Relaxed point defects in Ca2Ge7O16 (P-4b2)

Each is one defect in a periodic cell, named by the atoms that it adds and removes. Nearby atoms may have rearranged, and its site needn't be the most stable one. Unless it was free, the lattice is the bulk crystal's, which may come from another functional.

Cr in place of one Ca atom (Ca7CrGe28O64, charge +2, atomic moments summing to 1.8 μB), loosely relaxed in HSE06:
100
Lattice="0 0 9.3027 11.3725 0 0 0 11.3725 0" pbc="T T T"
Ge 7.172 1.484 0.001
Ca 3.749 1.824 0.004
Ca 9.521 3.822 0.032
Ca 7.478 9.487 0.019
Ge 1.49 4.168 0.051
Cr 2.287 7.067 0.138
O 9.533 8.705 0.914
O 8.161 0.277 1.036
O 2.663 5.43 0.972
O 9.061 6.124 1.023
O 3.641 8.11 0.95
O 3.172 11.014 1.037
O 5.648 1.21 1.128
O 7.595 2.981 1.064
O 0.067 4.685 1.132
O 0.894 7.239 1.118
O 1.906 2.755 1.168
O 5.501 9.847 1.251
O 6.499 7.303 1.48
O 10.595 1.622 1.645
O 4.913 4.13 1.606
O 0.686 10.078 1.593
Ge 4.981 7.868 2.231
Ge 10.612 9.314 2.185
Ge 6.451 3.565 2.283
Ge 7.862 6.473 2.3
Ge 5.629 11.3 2.325
Ge 9.196 0.751 2.385
Ge 0.755 2.13 2.381
Ge 0.151 5.982 2.36
Ge 2.142 10.657 2.425
Ge 3.601 4.976 2.481
O 7.371 4.928 2.997
O 4.171 6.519 3.106
O 9.672 10.537 3.073
O 1.703 0.845 3.166
O 11.094 7.972 3.271
O 1.505 5.682 3.448
O 6.977 0.012 3.461
O 10.146 5.701 3.453
O 8.379 7.651 3.505
O 2.686 9.387 3.53
O 4.299 11.321 3.478
O 8.68 1.937 3.589
O 5.974 2.5 3.598
O 3.056 3.768 3.645
O 5.381 8.866 3.626
O 0.325 3.249 3.662
Ge 7.169 1.533 4.648
Ca 3.753 1.825 4.639
Ge 9.853 7.193 4.574
Ca 1.95 7.558 4.639
Ca 7.579 9.539 4.618
Ca 9.546 3.808 4.672
Ge 1.541 4.192 4.709
Ge 4.161 9.828 4.668
O 8.858 6.021 5.635
O 9.514 8.752 5.55
O 8.137 0.322 5.695
O 7.601 3.025 5.72
O 0.016 7.08 5.703
O 3.18 11.024 5.701
O 5.654 1.334 5.823
O 1.947 2.697 5.788
O 2.489 5.419 5.766
O 3.707 8.354 5.758
O 5.667 10.003 5.831
O 0.067 4.454 5.885
O 10.59 1.654 6.248
O 6.274 7.118 6.178
O 0.791 9.823 6.168
O 4.932 4.18 6.297
Ge 10.627 9.278 6.83
Ge 7.705 6.375 6.911
Ge 9.224 0.774 7.008
Ge 0.759 2.14 6.981
Ge 6.439 3.513 6.962
Ge 0.067 5.855 6.97
Ge 4.855 7.806 6.969
Ge 5.634 11.358 6.966
Ge 3.546 4.934 7.087
Ge 2.141 10.585 7.066
O 9.759 10.588 7.673
O 1.593 0.764 7.777
O 7.322 4.87 7.753
O 3.929 6.517 7.883
O 10.079 5.718 8.091
O 8.196 7.637 8.084
O 11 8.096 8.099
O 4.24 11.281 8.088
O 8.666 1.926 8.234
O 1.407 5.864 8.227
O 6.933 11.347 8.158
O 5.944 2.452 8.274
O 0.301 3.244 8.305
O 2.955 3.755 8.268
O 5.33 8.858 8.289
O 2.566 9.289 8.266
Ge 9.684 7.275 9.037
Ge 4.05 9.801 9.26

Cr in place of one Ca atom (Ca7CrGe28O64, charge +1, atomic moments summing to 2.7 μB), loosely relaxed in HSE06:
100
Lattice="0 0 9.3027 11.3725 0 0 0 11.3725 0" pbc="T T T"
Ge 1.47 4.123 0.005
Ca 7.562 9.495 0
O 2.561 5.426 0.944
O 8.136 0.31 1.042
O 0.378 7.102 0.991
O 3.648 8.181 1.006
O 9.555 8.754 1.011
O 3.188 11.003 1.026
O 5.626 1.245 1.119
O 1.921 2.696 1.112
O 7.564 3.015 1.061
O 0.026 4.452 1.143
O 9.099 6.11 1.074
O 5.575 9.883 1.223
O 6.492 7.267 1.509
O 10.588 1.579 1.632
O 4.897 4.189 1.595
O 0.707 10.076 1.631
Ge 4.961 7.839 2.234
Ge 0.749 2.126 2.332
Ge 6.421 3.604 2.283
Ge 0.079 5.843 2.255
Ge 7.89 6.485 2.323
Ge 10.634 9.35 2.283
Ge 5.641 11.314 2.301
Ge 9.17 0.777 2.396
Ge 3.518 4.983 2.432
Ge 2.179 10.653 2.433
O 7.383 4.932 3.017
O 1.721 0.855 3.141
O 4.103 6.51 3.097
O 9.657 10.592 3.122
O 1.456 5.649 3.373
O 6.97 0.046 3.46
O 10.155 5.75 3.462
O 8.387 7.662 3.541
O 11.109 8.142 3.476
O 2.695 9.38 3.549
O 4.308 11.296 3.458
O 8.649 1.979 3.586
O 5.944 2.528 3.594
O 0.295 3.214 3.633
O 3.023 3.743 3.593
O 5.399 8.844 3.614
Ca 3.729 1.799 4.592
Ca 9.489 3.868 4.627
Ge 9.891 7.247 4.606
Ca 1.946 7.521 4.581
Ca 7.604 9.563 4.602
Ge 7.139 1.562 4.651
Ge 1.514 4.163 4.66
Ge 4.182 9.792 4.661
O 9.478 8.761 5.637
O 8.113 0.351 5.696
O 1.936 2.67 5.747
O 7.571 3.058 5.719
O 2.484 5.389 5.706
O 8.918 6.047 5.68
O 0.047 7.075 5.733
O 3.751 8.299 5.741
O 3.202 10.987 5.697
O 5.622 1.32 5.803
O 0.034 4.419 5.827
O 5.69 9.984 5.824
O 10.59 1.598 6.231
O 0.764 9.898 6.177
O 4.959 4.273 6.32
O 6.387 7.119 6.315
Ge 0.763 2.094 6.944
Ge 0.039 5.796 6.935
Ge 10.624 9.312 6.871
Ge 9.198 0.786 7.014
Ge 6.456 3.593 6.986
Ge 4.9 7.787 6.978
Ge 5.632 11.346 6.951
Ge 3.501 4.94 7.071
Ge 7.872 6.434 7.05
Ge 2.167 10.552 7.07
O 9.721 10.611 7.709
O 1.642 0.755 7.759
O 7.415 4.879 7.8
O 3.882 6.53 7.874
O 10.111 5.749 8.12
O 11.12 8.193 8.127
O 4.243 11.234 8.076
O 6.926 -0.001 8.153
O 8.646 1.952 8.227
O 2.962 3.724 8.236
O 1.381 5.758 8.153
O 8.404 7.657 8.215
O 5.937 2.485 8.253
O 0.288 3.195 8.25
O 5.359 8.839 8.3
O 2.583 9.24 8.262
Ge 9.982 7.302 9.226
Ge 7.149 1.513 9.3
Ca 3.729 1.785 9.255
Ca 9.465 3.86 9.282
Cr 2.256 7.092 9.287
Ge 4.078 9.757 9.289

Cr in place of one Ca atom (Ca7CrGe28O64, atomic moments summing to 3.5 μB), loosely relaxed in HSE06:
100
Lattice="0 0 9.3027 11.3725 0 0 0 11.3725 0" pbc="T T T"
Ge 7.195 1.498 0.004
Ca 3.793 1.865 0.004
Ge 1.545 4.229 0.014
Ge 9.878 7.207 0
Cr 1.564 7.982 0.019
Ca 7.526 9.465 0.023
Ge 4.114 9.809 0.006
O 8.899 6.016 1.038
O 3.617 8.311 1.042
O 3.172 11.053 1.037
O 8.16 0.284 1.053
O 1.93 2.678 1.068
O 7.63 2.992 1.081
O 2.476 5.37 1.112
O 0.082 7.061 1.133
O 9.441 8.699 1.081
O 5.682 1.288 1.16
O 0.017 4.388 1.169
O 5.607 9.974 1.198
O 6.442 7.305 1.544
O 10.58 1.621 1.569
O 4.918 4.077 1.58
O 0.748 9.831 1.569
Ge 4.876 7.832 2.236
Ge 0.749 2.162 2.276
Ge 6.451 3.542 2.286
Ge 0.089 5.726 2.316
Ge 10.604 9.259 2.296
Ge 5.659 11.342 2.334
Ge 9.226 0.766 2.372
Ge 3.567 4.928 2.399
Ge 7.806 6.463 2.352
Ge 2.129 10.64 2.396
O 1.574 0.796 3.096
O 7.302 4.915 3.065
O 4.141 6.452 3.102
O 9.771 10.614 3.104
O 1.378 5.696 3.517
O 10.101 5.727 3.458
O 4.31 11.358 3.478
O 6.994 11.36 3.492
O 8.694 1.938 3.586
O 5.997 2.475 3.613
O 0.315 3.223 3.614
O 3.036 3.747 3.613
O 8.364 7.631 3.559
O 11.08 8.184 3.605
O 5.333 8.877 3.593
O 2.641 9.43 3.585
Ca 9.509 3.838 4.636
Ge 9.87 7.199 4.637
Ge 7.202 1.501 4.66
Ca 3.826 1.889 4.675
Ge 1.532 4.176 4.668
Ca 1.873 7.572 4.686
Ca 7.531 9.463 4.674
Ge 4.145 9.844 4.654
O 8.171 0.293 5.702
O 1.944 2.673 5.739
O 7.635 3.002 5.728
O 2.485 5.391 5.735
O 8.892 5.989 5.664
O 3.735 8.349 5.748
O 9.433 8.7 5.713
O 3.187 11.063 5.701
O 5.698 1.312 5.835
O 0.027 4.391 5.821
O 5.65 10.019 5.823
O 11.359 7.071 5.864
O 10.597 1.621 6.233
O 4.896 4.027 6.201
O 6.528 7.362 6.202
O 0.781 9.808 6.199
Ge 0.757 2.164 6.948
Ge 6.441 3.539 6.924
Ge 4.959 7.816 6.915
Ge 10.633 9.229 6.899
Ge 9.246 0.75 7.021
Ge 3.578 4.925 7.038
Ge 0.082 5.71 7.003
Ge 7.852 6.453 7.006
Ge 2.132 10.633 7.042
Ge 5.649 11.346 6.989
O 7.29 4.919 7.708
O 4.293 6.381 7.711
O 9.796 10.589 7.719
O 1.579 0.788 7.761
O 10.078 5.727 8.13
O 4.27 11.312 8.111
O 8.698 1.916 8.239
O 3.029 3.755 8.248
O 1.394 5.76 8.177
O 8.401 7.643 8.21
O 6.968 11.356 8.16
O 5.995 2.483 8.266
O 0.321 3.267 8.251
O 11.112 8.233 8.296
O 5.348 8.884 8.266
O 2.58 9.388 8.257
Ca 9.506 3.824 9.297
